Relaxed structures from a DFT study of these cases:
- a regular Si-Si bond with added 2 F near the interface of nitrided SiO2 on Si(001)
- a regular Si-Si bond near the interface of nitrided SiO2 on Si(001)

They can include metastable forms and reference structures, such as a clean host or a free molecule. Learned potentials proposed many of the starting structures, and made any amorphous part.

A periodic cell (F2H5N9O79Si169), relaxed in r2SCAN:
264
Lattice="12.1738 0 0 0 12.1738 0 0.1774 0.0424 29.7856" pbc="T T T"
O 0.75 5.769 0.13
O 4.863 9.85 0.168
O 7.216 2.593 0.303
Si 10.697 11.725 0.336
Si 1.613 0.289 0.37
Si 4.039 5.386 0.549
Si 8.764 3.051 0.553
O 1.298 3.411 0.636
Si 10.774 7.88 0.597
Si 6.36 10.368 0.611
Si 5.783 1.914 0.664
Si 8.492 6.997 0.728
Si 3.418 9.279 0.724
Si 0.08 6.339 1.558
Si 9.793 1.264 1.732
Si 1.416 2.212 1.745
Si 10.945 9.877 1.806
Si 4.857 3.666 1.899
Si 8.615 4.966 1.883
Si 3.761 7.291 1.874
Si 7.35 8.647 1.899
Si 6.104 0.04 2.002
Si 2.42 10.938 1.966
Si 11.646 1.846 3.096
Si 10.565 5.44 3.086
Si 1.843 6.757 3.121
Si 8.029 0.621 3.213
Si 3.082 2.974 3.248
Si 6.74 4.326 3.193
Si 5.561 7.922 3.24
Si 9.166 9.289 3.24
Si 0.596 10.305 3.244
Si 4.241 11.646 3.297
Si 9.859 7.331 4.434
Si 0.038 0.031 4.525
Si 7.38 2.478 4.528
Si 11.059 3.65 4.518
Si 2.433 4.887 4.483
Si 6.151 6.109 4.595
Si 1.254 8.509 4.581
Si 4.9 9.765 4.565
Si 3.703 1.251 4.686
Si 8.58 11.033 4.654
Si 1.838 0.626 5.949
Si 5.577 1.867 5.944
Si 9.209 3.082 5.883
Si 0.665 4.279 5.907
Si 4.273 5.494 5.877
Si 8.032 6.725 5.858
Si 11.599 7.924 5.908
Si 3.088 9.14 5.922
Si 6.724 10.388 5.933
Si 10.431 11.62 5.953
Si 7.384 8.54 7.239
Si 6.141 0.031 7.303
Si 9.806 1.273 7.281
Si 1.264 2.472 7.291
Si 4.918 3.696 7.271
Si 8.602 4.91 7.252
Si 12.213 6.106 7.261
Si 3.696 7.309 7.27
Si 11.024 9.761 7.276
Si 2.474 10.963 7.281
Si 7.986 0.634 8.631
Si 3.098 3.073 8.642
Si 6.755 4.32 8.613
Si 10.407 5.514 8.635
Si 1.859 6.715 8.624
Si 5.551 7.925 8.6
Si 9.188 9.161 8.623
Si 4.3 11.588 8.637
Si 11.619 1.874 8.652
Si 0.67 10.348 8.651
Si 0.062 0.021 9.978
Si 3.686 1.237 9.995
Si 7.367 2.474 9.953
Si 11.027 3.708 10
Si 2.484 4.912 9.997
Si 6.153 6.134 10.003
Si 9.788 7.339 9.995
Si 1.266 8.52 10.016
Si 4.929 9.746 9.971
Si 8.586 10.978 9.99
Si 5.539 1.852 11.297
Si 9.188 3.099 11.315
Si 3.112 9.125 11.35
Si 6.749 10.365 11.334
Si 10.426 11.577 11.334
Si 1.865 0.617 11.37
Si 0.678 4.285 11.377
Si 4.299 5.571 11.352
Si 7.975 6.743 11.379
Si 11.601 7.93 11.375
Si 9.827 1.269 12.623
Si 4.92 3.702 12.603
Si 6.128 0.028 12.662
Si 1.283 2.448 12.741
Si 8.579 4.891 12.716
Si 12.222 6.103 12.735
Si 7.355 8.569 12.743
Si 10.999 9.765 12.733
Si 2.471 10.931 12.698
Si 3.719 7.372 12.806
Si 8.001 0.678 13.925
Si 3.184 3.056 14.01
Si 6.676 4.346 13.996
Si 4.294 11.56 14.021
Si 11.61 1.794 14.074
Si 10.415 5.436 14.098
Si 1.841 6.734 14.124
Si 9.169 9.209 14.102
Si 0.669 10.293 14.099
Si 5.569 8.009 14.186
Si 7.246 2.494 15.25
Si 3.781 1.222 15.361
Si 2.53 4.85 15.352
Si 9.8 7.3 15.367
Si 8.651 11.147 15.388
Si 0.125 12.13 15.425
Si 11.047 3.614 15.503
Si 6.15 6.08 15.478
Si 1.206 8.511 15.58
Si 4.981 9.907 15.554
Si 5.761 1.289 16.615
Si 9.075 2.938 16.604
Si 1.891 0.892 16.689
Si 0.907 3.861 16.704
Si 4.169 5.827 16.726
Si 7.938 6.978 16.712
Si 6.669 11.231 16.693
Si 3.204 8.903 16.802
F 9.18 1.264 16.858
Si 11.408 8.045 16.883
H 10.842 9.418 16.893
Si 10.45 11.971 16.874
O 3.717 7.366 17.03
O 7.259 8.49 17.019
O 1.457 2.399 17.206
F 11.265 1.015 17.716
H 5.582 1.879 17.97
O 0.753 4.855 17.981
O 2.3 12.124 17.973
O 8.819 3.42 18.149
O 4.227 5.168 18.223
N 9.94 11.112 18.307
N 3.014 9.488 18.447
O 0.405 10.41 18.449
N 7.163 10.801 18.382
Si 7.038 9.088 18.529
Si 1.949 10.787 18.82
Si 8.406 6.648 19.01
O 5.565 8.7 19.033
Si 8.482 11.622 19.123
O 8.274 1.085 19.28
Si 11.197 7.426 19.264
Si 11.205 10.488 19.309
O 8.118 8.238 19.422
Si 8.342 2.689 19.542
O 7.162 5.755 19.515
Si 0.851 5.185 19.558
Si 4.066 8.73 19.613
Si 3.807 5.587 19.742
N 9.95 6.169 19.663
O 0.435 6.751 19.741
O 6.863 3.215 19.995
O 3.689 7.188 19.952
O 2.352 4.951 20.101
N 10.974 8.942 20.129
O 11.884 4.306 20.298
O 1.984 11.056 20.412
O 11.324 11.643 20.457
Si 6.541 4.706 20.569
Si 10.365 4.769 20.699
O 4.948 4.934 20.691
O 8.722 11.147 20.662
N 9.392 3.274 20.8
O 4.045 9.615 20.979
Si 10.061 11.634 21.475
Si 2.919 10.58 21.64
O 7.346 5.018 21.945
Si 10.722 8.955 21.857
O 9.827 0.869 22.137
O 10.489 5.326 22.238
Si 9.312 2.378 22.322
O 9.417 8.122 22.309
O 3.481 11.939 22.305
O 10.441 10.442 22.474
O 12.029 8.434 22.662
O 2.146 9.713 22.751
O 7.844 2.236 23.038
O 5.847 0.5 23.096
O 10.381 3 23.346
Si 7.032 5.644 23.401
Si 10.99 4.48 23.531
O 5.438 5.49 23.474
Si 4.306 0.316 23.565
O 0.424 4.429 23.602
O 7.378 7.217 23.578
Si 0.959 9.104 23.642
Si 8.702 8.144 23.774
Si 6.987 1.227 23.995
O 2.89 5.242 24.015
O 3.853 1.772 24.156
O 8.371 9.642 24.324
O 7.791 4.78 24.544
O 7.926 0.076 24.581
Si 4.365 5.422 24.648
O 1.475 7.925 24.619
O 0.382 10.276 24.582
Si 1.564 4.636 24.717
H 9.588 7.5 24.736
O 4.142 11.395 24.748
O 10.376 5.037 24.915
O 10.289 11.435 25.095
O 6.184 1.959 25.242
Si 8.731 10.99 25.165
Si 4.624 2.455 25.441
O 4.649 4.077 25.508
O 4.525 6.785 25.505
O 1.871 3.29 25.55
Si 8.979 4.64 25.643
Si 11.668 10.92 25.752
O 1.074 5.649 25.855
O 5.357 9.388 25.89
Si 0.906 7.225 25.964
Si 4.35 10.646 26.148
O 9.053 3.14 26.248
O 11.509 7.467 26.212
Si 5.268 7.862 26.464
O 0.357 12.066 26.49
O 2.972 9.989 26.716
O 8.361 10.759 26.719
O 6.75 7.364 26.794
N 3.765 2.037 26.898
O 8.724 5.652 26.856
O 11.27 9.894 26.93
Si 2.287 2.933 27.077
O 1.705 7.751 27.253
O 9.224 8.2 27.265
Si 10.822 8.41 27.326
O 4.847 11.739 27.254
O 10.794 1.491 27.479
Si 8.155 7.011 27.488
Si 9.391 2.268 27.581
O 1.149 2.03 27.747
Si 2.869 8.726 27.739
Si 12.242 0.851 27.766
N 8.228 1.052 27.847
H 7.262 1.347 27.771
O 4.303 7.953 27.767
Si 4.205 0.841 28.048
O 2.344 4.251 28.045
Si 8.438 11.554 28.127
O 9.533 3.317 28.828
O 11.358 8.079 28.8
O 9.858 11.334 28.902
O 2.943 0.408 28.971
O 5.343 1.478 29.008
O 7.289 10.862 29.03
O 7.934 6.792 29.06
H 5.127 5.627 29.175
O 2.56 9.184 29.244
N 0.21 0.109 29.346
Si 2.097 4.703 29.601

A periodic cell (F2H5N9O79Si169), relaxed in r2SCAN:
264
Lattice="12.1738 0 0 0 12.1738 0 0.1774 0.0424 29.7856" pbc="T T T"
O 0.752 5.77 0.13
O 4.863 9.85 0.168
O 7.216 2.594 0.303
Si 10.698 11.725 0.336
Si 1.613 0.29 0.37
Si 4.04 5.387 0.548
Si 8.765 3.052 0.553
O 1.299 3.411 0.636
Si 10.775 7.88 0.597
Si 6.36 10.369 0.611
Si 5.783 1.915 0.663
Si 8.493 6.997 0.728
Si 3.418 9.28 0.725
Si 0.081 6.338 1.557
Si 9.794 1.265 1.732
Si 1.416 2.212 1.745
Si 10.946 9.878 1.806
Si 4.857 3.667 1.898
Si 8.615 4.966 1.884
Si 3.762 7.292 1.874
Si 7.351 8.647 1.899
Si 6.105 0.04 2.002
Si 2.42 10.938 1.966
Si 11.646 1.847 3.095
Si 10.564 5.441 3.086
Si 1.843 6.758 3.121
Si 8.029 0.622 3.213
Si 3.083 2.974 3.248
Si 6.741 4.327 3.193
Si 5.561 7.922 3.24
Si 9.166 9.29 3.24
Si 0.596 10.306 3.244
Si 4.241 11.647 3.297
Si 9.859 7.332 4.434
Si 0.038 0.032 4.524
Si 7.381 2.479 4.528
Si 11.059 3.651 4.518
Si 2.433 4.887 4.483
Si 6.152 6.109 4.595
Si 1.254 8.509 4.581
Si 4.9 9.765 4.565
Si 3.703 1.251 4.686
Si 8.58 11.034 4.654
Si 1.838 0.626 5.949
Si 5.577 1.867 5.944
Si 9.21 3.083 5.883
Si 0.665 4.28 5.908
Si 4.273 5.494 5.877
Si 8.032 6.726 5.859
Si 11.6 7.925 5.908
Si 3.088 9.14 5.922
Si 6.724 10.388 5.933
Si 10.432 11.62 5.953
Si 7.384 8.541 7.239
Si 6.141 0.032 7.303
Si 9.806 1.274 7.28
Si 1.264 2.472 7.291
Si 4.918 3.696 7.271
Si 8.602 4.91 7.252
Si 12.213 6.106 7.261
Si 3.695 7.309 7.27
Si 11.024 9.761 7.276
Si 2.474 10.964 7.281
Si 7.986 0.634 8.631
Si 3.098 3.073 8.642
Si 6.754 4.32 8.613
Si 10.407 5.515 8.635
Si 1.859 6.716 8.624
Si 5.551 7.925 8.6
Si 9.188 9.161 8.623
Si 4.3 11.589 8.637
Si 11.619 1.874 8.652
Si 0.67 10.348 8.651
Si 0.062 0.022 9.978
Si 3.686 1.237 9.995
Si 7.367 2.474 9.953
Si 11.027 3.708 10
Si 2.483 4.912 9.997
Si 6.153 6.134 10.003
Si 9.788 7.339 9.995
Si 1.266 8.52 10.016
Si 4.929 9.746 9.97
Si 8.586 10.978 9.99
Si 5.539 1.852 11.298
Si 9.187 3.099 11.314
Si 3.112 9.126 11.35
Si 6.748 10.365 11.334
Si 10.425 11.577 11.334
Si 1.865 0.617 11.37
Si 0.678 4.285 11.377
Si 4.299 5.571 11.352
Si 7.975 6.743 11.379
Si 11.601 7.931 11.375
Si 9.827 1.269 12.623
Si 4.919 3.702 12.603
Si 6.127 0.027 12.662
Si 1.283 2.448 12.741
Si 8.579 4.891 12.716
Si 12.222 6.104 12.734
Si 7.354 8.569 12.743
Si 10.999 9.765 12.732
Si 2.47 10.931 12.698
Si 3.719 7.372 12.806
Si 8.001 0.677 13.925
Si 3.184 3.055 14.01
Si 6.676 4.346 13.996
Si 4.293 11.559 14.021
Si 11.609 1.794 14.075
Si 10.415 5.436 14.098
Si 1.841 6.734 14.124
Si 9.169 9.209 14.102
Si 0.669 10.294 14.098
Si 5.568 8.009 14.186
Si 7.245 2.494 15.25
Si 3.781 1.222 15.362
Si 2.53 4.849 15.351
Si 9.8 7.3 15.367
Si 8.65 11.146 15.388
Si 0.124 12.13 15.425
Si 11.046 3.615 15.503
Si 6.15 6.08 15.478
Si 1.205 8.511 15.58
Si 4.981 9.907 15.554
Si 5.761 1.29 16.615
Si 9.075 2.938 16.604
Si 1.89 0.892 16.689
Si 0.906 3.861 16.704
Si 4.168 5.827 16.725
Si 7.938 6.977 16.712
Si 6.668 11.231 16.693
Si 3.204 8.903 16.801
F 9.18 1.264 16.858
Si 11.408 8.045 16.883
H 10.843 9.419 16.892
Si 10.449 11.971 16.874
O 3.716 7.366 17.03
O 7.259 8.489 17.019
O 1.456 2.399 17.205
F 11.265 1.013 17.718
H 5.582 1.88 17.969
O 0.753 4.855 17.981
O 2.298 12.124 17.974
O 8.818 3.42 18.149
O 4.227 5.168 18.223
N 9.939 11.111 18.307
N 3.014 9.488 18.447
O 0.404 10.409 18.449
N 7.162 10.8 18.382
Si 7.037 9.087 18.529
Si 1.948 10.786 18.82
Si 8.406 6.647 19.01
O 5.564 8.699 19.032
Si 8.481 11.622 19.123
O 8.273 1.084 19.279
Si 11.196 7.425 19.264
Si 11.204 10.487 19.309
O 8.117 8.237 19.422
Si 8.341 2.689 19.542
O 7.162 5.754 19.515
Si 0.851 5.184 19.558
Si 4.066 8.73 19.613
Si 3.806 5.586 19.742
N 9.949 6.168 19.663
O 0.434 6.751 19.741
O 6.862 3.214 19.995
O 3.689 7.188 19.952
O 2.351 4.951 20.101
N 10.974 8.941 20.129
O 11.883 4.305 20.297
O 1.983 11.055 20.412
O 11.323 11.642 20.457
Si 6.54 4.705 20.569
Si 10.365 4.768 20.699
O 4.947 4.933 20.691
O 8.721 11.147 20.662
N 9.391 3.273 20.8
O 4.045 9.614 20.978
Si 10.06 11.634 21.475
Si 2.919 10.58 21.64
O 7.345 5.018 21.945
Si 10.722 8.954 21.857
O 9.826 0.868 22.137
O 10.489 5.325 22.238
Si 9.312 2.378 22.321
O 9.417 8.121 22.311
O 3.481 11.939 22.305
O 10.44 10.442 22.474
O 12.029 8.435 22.662
O 2.146 9.712 22.752
O 7.843 2.236 23.038
O 5.847 0.499 23.097
O 10.381 2.999 23.345
Si 7.032 5.643 23.401
Si 10.99 4.48 23.531
O 5.438 5.489 23.474
Si 4.306 0.316 23.565
O 0.424 4.428 23.602
O 7.378 7.217 23.578
Si 0.959 9.104 23.642
Si 8.702 8.143 23.775
Si 6.987 1.226 23.995
O 2.89 5.242 24.015
O 3.853 1.772 24.155
O 8.372 9.641 24.325
O 7.791 4.78 24.544
O 7.927 0.075 24.581
Si 4.365 5.422 24.649
O 1.476 7.924 24.619
O 0.383 10.276 24.582
Si 1.564 4.636 24.717
H 9.588 7.498 24.737
O 4.142 11.395 24.748
O 10.376 5.036 24.914
O 10.29 11.435 25.095
O 6.184 1.958 25.242
Si 8.732 10.99 25.165
Si 4.624 2.454 25.441
O 4.649 4.077 25.508
O 4.526 6.784 25.505
O 1.871 3.29 25.55
Si 8.979 4.64 25.643
Si 11.669 10.92 25.752
O 1.074 5.648 25.854
O 5.357 9.388 25.89
Si 0.906 7.225 25.964
Si 4.35 10.646 26.148
O 9.053 3.14 26.249
O 11.509 7.467 26.212
Si 5.269 7.861 26.464
O 0.358 12.066 26.49
O 2.972 9.989 26.717
O 8.361 10.76 26.719
O 6.75 7.364 26.795
N 3.765 2.036 26.898
O 8.724 5.653 26.856
O 11.271 9.894 26.93
Si 2.287 2.933 27.077
O 1.705 7.75 27.253
O 9.224 8.2 27.265
Si 10.822 8.41 27.326
O 4.847 11.738 27.254
O 10.794 1.491 27.48
Si 8.155 7.011 27.488
Si 9.391 2.268 27.582
O 1.15 2.03 27.747
Si 2.869 8.726 27.74
Si 12.242 0.851 27.766
N 8.229 1.052 27.849
H 7.263 1.348 27.776
O 4.304 7.953 27.768
Si 4.205 0.84 28.048
O 2.345 4.251 28.044
Si 8.438 11.554 28.127
O 9.533 3.318 28.828
O 11.359 8.078 28.8
O 9.858 11.334 28.903
O 2.943 0.408 28.971
O 5.344 1.478 29.007
O 7.289 10.862 29.03
O 7.935 6.792 29.06
H 5.128 5.627 29.175
O 2.56 9.183 29.244
N 0.21 0.109 29.347
Si 2.099 4.704 29.601

A periodic cell (F2H5N9O79Si169), relaxed in r2SCAN:
264
Lattice="12.1738 0 0 0 12.1738 0 0.1774 0.0424 29.7856" pbc="T T T"
O 0.739 5.765 0.136
O 4.855 9.846 0.173
O 7.207 2.588 0.306
Si 10.689 11.721 0.34
Si 1.603 0.286 0.373
Si 8.756 3.046 0.555
O 1.284 3.406 0.64
Si 4.026 5.382 0.552
Si 10.764 7.875 0.601
Si 6.352 10.365 0.616
Si 5.774 1.911 0.667
Si 8.482 6.993 0.731
Si 3.409 9.277 0.728
Si 0.069 6.335 1.564
Si 9.784 1.26 1.736
Si 1.405 2.208 1.75
Si 10.935 9.873 1.811
Si 4.847 3.663 1.901
Si 8.605 4.961 1.885
Si 3.75 7.288 1.877
Si 7.341 8.642 1.904
Si 6.094 0.036 2.006
Si 2.409 10.934 1.97
Si 11.635 1.843 3.101
Si 10.552 5.437 3.091
Si 1.832 6.754 3.126
Si 8.018 0.618 3.217
Si 6.73 4.323 3.196
Si 5.55 7.918 3.244
Si 9.156 9.284 3.246
Si 0.586 10.301 3.249
Si 3.072 2.972 3.251
Si 4.23 11.642 3.301
Si 9.847 7.326 4.444
Si 12.199 0.027 4.529
Si 7.37 2.476 4.532
Si 11.047 3.647 4.524
Si 2.423 4.884 4.488
Si 6.14 6.105 4.6
Si 1.242 8.505 4.588
Si 4.888 9.76 4.57
Si 3.692 1.248 4.687
Si 8.568 11.028 4.658
Si 1.826 0.626 5.95
Si 5.565 1.862 5.946
Si 9.198 3.08 5.889
Si 0.654 4.278 5.913
Si 4.263 5.49 5.882
Si 8.018 6.721 5.868
Si 11.589 7.919 5.918
Si 3.076 9.135 5.928
Si 6.712 10.382 5.939
Si 10.418 11.616 5.957
Si 7.366 8.536 7.249
Si 6.13 0.027 7.306
Si 9.794 1.27 7.285
Si 1.253 2.471 7.294
Si 4.908 3.689 7.274
Si 8.591 4.907 7.261
Si 12.205 6.101 7.274
Si 3.682 7.304 7.277
Si 11.006 9.756 7.282
Si 2.463 10.964 7.28
Si 7.973 0.633 8.636
Si 3.087 3.07 8.646
Si 6.742 4.31 8.619
Si 10.396 5.513 8.648
Si 1.854 6.707 8.641
Si 5.532 7.919 8.613
Si 9.17 9.153 8.633
Si 0.657 10.351 8.645
Si 4.288 11.586 8.638
Si 11.606 1.876 8.655
Si 12.225 0.022 9.975
Si 3.678 1.234 9.996
Si 7.358 2.469 9.966
Si 11.013 3.703 10.011
Si 2.483 4.899 10.016
Si 6.135 6.121 10.008
Si 9.771 7.335 10.011
Si 1.252 8.528 10.011
Si 4.902 9.745 9.979
Si 8.568 10.975 9.994
Si 5.524 1.856 11.306
Si 9.175 3.099 11.334
Si 6.724 10.363 11.334
Si 10.413 11.581 11.328
Si 1.858 0.611 11.365
Si 0.667 4.277 11.384
Si 4.3 5.552 11.381
Si 7.952 6.714 11.386
Si 11.594 7.946 11.373
Si 3.081 9.129 11.364
Si 9.826 1.261 12.632
Si 6.096 0.026 12.663
Si 1.281 2.431 12.739
Si 4.949 3.692 12.652
Si 12.22 6.118 12.717
Si 7.315 8.549 12.721
Si 10.991 9.784 12.734
Si 2.437 10.937 12.721
Si 8.566 4.878 12.751
Si 3.693 7.368 12.806
Si 7.977 0.678 13.909
Si 3.175 3.052 14.014
Si 9.144 9.174 14.05
Si 4.264 11.564 14.039
Si 11.617 1.777 14.079
Si 6.703 4.291 14.091
Si 10.431 5.463 14.078
Si 1.826 6.721 14.13
Si 0.638 10.31 14.146
Si 5.532 8.008 14.177
Si 8.459 11.062 15.299
Si 3.74 1.227 15.383
Si 7.321 2.399 15.357
Si 11.082 3.617 15.439
Si 2.531 4.838 15.364
Si 9.769 7.32 15.353
Si 6.138 6.117 15.484
Si 12.226 12.132 15.508
Si 1.182 8.499 15.584
Si 4.931 9.894 15.561
F 8.609 4.879 16.455
Si 9.079 3.311 16.601
Si 1.853 0.893 16.739
Si 5.721 1.282 16.654
Si 0.887 3.865 16.698
Si 4.167 5.832 16.723
Si 7.912 7.032 16.72
Si 6.58 11.221 16.732
Si 10.194 11.77 16.674
Si 3.167 8.889 16.813
Si 11.382 8.044 16.869
H 10.845 9.434 16.884
F 9.844 1.192 16.959
O 3.677 7.356 17.05
O 7.258 8.561 17.026
O 1.354 2.38 17.256
H 5.543 1.853 18.015
O 0.718 4.864 17.971
O 2.303 12.14 18.018
O 9.019 3.309 18.233
O 4.227 5.161 18.216
N 9.943 11.157 18.277
O 0.406 10.434 18.426
N 7.148 10.818 18.398
Si 7.023 9.107 18.547
N 2.995 9.482 18.459
Si 1.944 10.784 18.839
Si 8.388 6.689 19.009
O 5.545 8.71 19.027
Si 8.475 11.632 19.123
O 8.253 1.071 19.288
Si 11.18 7.432 19.255
Si 11.201 10.506 19.274
Si 0.836 5.196 19.547
O 7.153 5.773 19.504
O 8.092 8.27 19.459
Si 8.386 2.667 19.566
Si 4.054 8.723 19.62
Si 3.805 5.576 19.735
N 9.93 6.186 19.674
O 0.424 6.765 19.724
O 6.897 3.227 19.954
O 3.693 7.178 19.96
O 2.339 4.953 20.081
N 10.975 8.963 20.104
O 11.87 4.324 20.299
O 1.96 11.035 20.434
O 11.312 11.675 20.413
Si 6.547 4.704 20.545
Si 10.351 4.776 20.712
O 4.948 4.91 20.674
O 8.741 11.136 20.651
N 9.397 3.267 20.847
O 4.036 9.609 20.984
Si 10.072 11.644 21.463
Si 2.916 10.575 21.654
Si 10.739 8.968 21.837
O 7.339 5.011 21.931
O 9.825 0.865 22.148
O 10.48 5.325 22.255
O 9.432 8.142 22.295
O 3.483 11.941 22.302
Si 9.319 2.376 22.356
O 10.48 10.458 22.455
O 12.047 8.439 22.634
O 2.16 9.714 22.78
O 5.845 0.504 23.101
O 7.851 2.231 23.07
O 10.394 2.992 23.378
Si 7.037 5.64 23.388
Si 10.99 4.481 23.546
O 5.442 5.495 23.474
Si 4.303 0.319 23.566
O 0.424 4.439 23.607
O 7.396 7.212 23.557
Si 0.958 9.097 23.643
Si 8.716 8.142 23.759
Si 6.983 1.221 24.012
O 2.893 5.238 24.015
O 3.849 1.774 24.157
O 8.379 9.635 24.319
O 7.796 4.777 24.532
O 7.913 0.061 24.594
Si 4.368 5.421 24.648
O 1.462 7.911 24.617
O 0.37 10.261 24.586
Si 1.567 4.636 24.721
H 9.605 7.495 24.717
O 4.138 11.398 24.748
O 10.376 5.036 24.931
O 10.284 11.431 25.098
Si 8.728 10.979 25.17
O 6.175 1.949 25.258
Si 4.618 2.454 25.447
O 4.652 4.076 25.508
O 4.521 6.784 25.505
O 1.87 3.287 25.551
Si 8.972 4.635 25.644
Si 11.661 10.911 25.756
O 1.082 5.644 25.865
O 5.35 9.389 25.888
Si 0.901 7.219 25.969
Si 4.343 10.647 26.147
O 9.042 3.134 26.249
O 11.504 7.455 26.218
Si 5.261 7.863 26.464
O 0.351 12.056 26.493
O 2.965 9.99 26.715
O 8.358 10.745 26.724
O 6.742 7.366 26.795
N 3.757 2.036 26.902
O 8.704 5.642 26.858
O 11.261 9.885 26.933
Si 2.278 2.929 27.079
O 1.697 7.755 27.254
O 9.218 8.188 27.263
Si 10.815 8.4 27.329
O 4.839 11.738 27.256
O 10.785 1.483 27.478
Si 8.144 7.005 27.489
Si 9.382 2.26 27.581
O 1.139 2.025 27.744
Si 2.862 8.729 27.74
Si 12.233 0.844 27.767
N 8.219 1.042 27.846
H 7.253 1.337 27.769
O 4.296 7.955 27.767
O 2.332 4.245 28.05
Si 4.196 0.839 28.052
Si 8.431 11.546 28.13
O 9.524 3.308 28.829
O 11.349 8.072 28.804
O 9.85 11.329 28.907
O 2.933 0.406 28.974
O 5.334 1.474 29.011
O 7.281 10.855 29.033
O 7.924 6.79 29.062
H 5.112 5.624 29.177
O 2.553 9.186 29.245
N 0.201 0.106 29.349
Si 2.085 4.699 29.606
